Relaxed surfaces of Cu2ZrBr6 (R-3)

Miller indices refer to the conventional cell with roughly a = 6.8 Å, c = 20.4 Å. A slab's termination, or an adsorbate's site, needn't be the most stable one. Unless it was free, the lattice is the bulk crystal's, which may come from another functional.

A (10-14) slab (18 Br, 6 Cu and 3 Zr atoms), relaxed in r2SCAN+rVV10:
27
Lattice="6.6869 0 0 0 9.9711 0 0 0 27.0289" pbc="T T F"
Br 1.37 9.423 7.526
Br 4.762 1.121 8.43
Zr 0.25 9.919 9.697
Br 5.547 7.7 9.791
Br 1.108 2.447 9.889
Cu 3.438 2.191 10.105
Cu 4.115 9.643 10.269
Br 4.503 4.044 11.174
Br 2.11 8.924 11.245
Br 5.644 0.441 12.156
Br 1.213 5.38 12.222
Cu 0.001 2.234 13.325
Br 2.345 2.035 13.537
Zr 3.343 4.484 13.514
Br 4.342 6.934 13.492
Cu -0.001 6.735 13.704
Br 5.474 3.589 14.807
Br 1.043 8.528 14.873
Br 4.577 0.045 15.784
Br 2.184 4.925 15.855
Cu 2.572 9.297 16.76
Cu 3.249 6.778 16.924
Br 5.579 6.522 17.14
Br 1.14 1.269 17.238
Zr 6.437 9.021 17.332
Br 1.925 7.848 18.599
Br 5.317 9.517 19.503

A (11-26) slab (30 Br, 10 Cu and 5 Zr atoms), relaxed in r2SCAN+rVV10:
45
Lattice="9.9711 0 0 -4.4845 10.6787 0 0 0 28.0568" pbc="T T F"
Br 2.667 3.01 7.679
Br 0.969 6.552 7.655
Br 4.511 6.057 8.979
Zr 2.291 4.937 9.207
Br -2.221 7.544 9.75
Br 0.811 0.226 9.837
Br -0.323 3.986 9.762
Cu -0.13 6.476 9.895
Cu -0.176 2.053 11.133
Br -0.214 10.484 11.245
Cu 2.388 1.393 11.251
Br 1.764 6.98 11.269
Br 3.028 3.623 11.437
Zr -2.479 9.261 11.691
Br 6.617 4.622 12.02
Br 5.026 8.426 12.147
Br 7.913 1.192 12.303
Cu -0.03 6.182 12.562
Cu 5.238 6.236 12.987
Br 1.587 0.519 13.572
Br -1.499 7.758 13.584
Br -0.012 4.071 13.659
Zr 7.491 3.146 14.028
Br 5.022 2.22 14.397
Br 3.423 5.772 14.485
Br 2.024 9.212 14.473
Cu 9.743 0.055 15.07
Cu 5.041 0.109 15.494
Br 7.069 5.099 15.754
Br 5.471 8.544 15.91
Br 8.364 1.67 16.037
Zr 3.005 7.709 16.366
Br 1.982 2.668 16.62
Cu 2.622 4.898 16.806
Br 0.739 6.486 16.811
Br -1.238 9.991 16.788
Cu 5.186 4.239 16.924
Br 4.199 6.065 18.22
Cu 0.656 10.494 18.162
Br 5.333 2.306 18.294
Br 2.747 9.426 18.307
Zr 2.72 1.355 18.85
Br 0.499 0.235 19.077
Br 2.343 3.282 20.378
Br -0.443 10.418 20.402

A (01-15) slab (24 Br, 8 Cu and 4 Zr atoms), relaxed in r2SCAN+rVV10:
36
Lattice="6.6869 0 0 3.3435 11.5308 0 0 0 29.2162" pbc="T T F"
Br 5.465 11.08 7.722
Br 8.733 9.326 8.398
Cu 4.049 9.961 9.43
Br 5.599 7.982 9.607
Zr 6.868 10.479 9.832
Br 4.628 1.174 10.091
Br 2.325 6.214 10.666
Cu 6.7 6.487 11.128
Br 4.681 11.358 11.309
Br 5.476 4.561 11.749
Cu 3.353 9.505 11.971
Br 7.703 9.558 12.19
Br 2.205 3.129 12.713
Zr 3.354 5.494 12.984
Br 4.463 7.882 13.322
Br 5.704 1.371 13.866
Cu 3.356 1.516 13.984
Br 7.87 6.423 14.229
Br 5.504 11.276 14.987
Cu 6.674 4.653 15.233
Br 4.326 4.798 15.35
Br 8.91 9.817 15.894
Zr 6.676 0.675 16.232
Br 1.138 3.04 16.503
Br 5.671 8.142 17.027
Cu 3.334 8.195 17.245
Br 4.554 1.607 17.467
Br 2.006 6.341 17.907
Cu 6.674 11.212 18.088
Br 4.362 11.485 18.55
Br 5.402 4.995 19.126
Zr 6.505 7.22 19.384
Br 7.775 9.718 19.61
Cu 2.637 7.738 19.786
Br 4.641 8.373 20.818
Br 7.909 6.62 21.494

A (10-17) slab (30 Br, 10 Cu and 5 Zr atoms), relaxed in r2SCAN+rVV10:
45
Lattice="6.6869 0 0 -3.3435 14.9127 0 0 0 29.161" pbc="T T F"
Br -1.976 13.798 7.579
Br 4.767 0.728 8.044
Br 1.119 2.368 9.141
Cu 3.449 2.171 9.419
Zr -3.095 14.815 9.56
Br 4.52 4.233 9.974
Br 2.206 12.686 10.203
Cu 0.776 14.684 10.184
Br 1.226 5.847 10.682
Br -1.229 14.223 11.298
Br 4.371 7.613 11.497
Br 5.648 0.983 11.829
Cu 0.021 7.528 11.825
Zr 3.363 5.253 12.121
Br 1.136 9.527 12.395
Cu 0.012 2.994 12.549
Br 2.361 2.88 12.755
Br -2.145 11.062 13.137
Br 5.475 4.687 13.619
Br 0.997 12.874 13.979
Cu 3.348 12.821 14.148
Br 2.202 6.234 14.29
Zr 0 10.495 14.58
Br -2.202 14.755 14.871
Cu 3.339 8.168 15.013
Br -0.997 8.116 15.182
Br 4.555 1.389 15.542
Br 2.145 9.927 16.024
Br 0.982 3.197 16.406
Cu 3.331 3.082 16.612
Br -1.136 11.462 16.766
Zr -0.02 0.824 17.039
Br 4.383 5.093 17.332
Cu -0.021 13.461 17.336
Br 2.316 13.376 17.664
Br 1.229 6.766 17.863
Br 2.117 0.229 18.479
Cu -0.776 6.306 18.977
Br 4.481 8.304 18.958
Br 5.511 1.843 19.187
Zr 3.095 6.174 19.601
Cu -0.106 3.905 19.742
Br 2.224 3.708 20.02
Br 5.264 5.348 21.117
Br 1.976 7.191 21.582

A (0001) slab (12 Br, 4 Cu and 2 Zr atoms), relaxed in r2SCAN+rVV10:
18
Lattice="6.6869 0 0 -3.3435 5.7911 0 0 0 24.4461" pbc="T T F"
Br -1.008 1.891 7.533
Br 2.21 3.973 7.533
Br -1.202 5.718 7.533
Cu 3.343 1.93 7.875
Zr 0 0 9.075
Cu 0 3.861 10.529
Br 4.554 0.088 10.651
Br 1.143 1.803 10.651
Br 4.334 3.9 10.651
Br -1.143 2.058 13.795
Br 2.133 3.773 13.795
Br -0.99 5.752 13.795
Cu 0 0 13.917
Zr 0 3.861 15.371
Cu 3.343 1.93 16.571
Br 1.008 1.969 16.913
Br -2.142 3.934 16.913
Br 1.134 5.679 16.913

A (0001) slab (18 Br, 6 Cu and 3 Zr atoms), relaxed in r2SCAN+rVV10 with the first 9 atoms held:
27
Lattice="6.6869 0 0 -3.3435 5.7911 0 0 0 30.755" pbc="T T F"
Br -1.164 2.066 13.809
Br 2.136 3.75 13.809
Br -0.973 5.766 13.809
Cu 0 0 13.957
Zr 0 3.861 15.377
Cu 3.343 1.93 16.798
Br 0.973 1.956 16.946
Br -2.136 3.971 16.946
Br 1.164 5.656 16.946
Br -1.008 1.891 7.533
Br 2.21 3.973 7.533
Br -1.202 5.718 7.533
Cu 3.343 1.93 7.875
Zr 0 0 9.075
Cu 0 3.861 10.529
Br 4.554 0.088 10.651
Br 1.143 1.803 10.651
Br 4.334 3.9 10.651
Br 2.201 0.127 20.104
Br 5.476 1.842 20.104
Br 2.353 3.821 20.104
Cu 0 3.861 20.226
Zr 3.343 1.93 21.68
Cu 0 0 22.88
Br 4.351 0.039 23.222
Br 1.202 2.003 23.222
Br 4.477 3.749 23.222
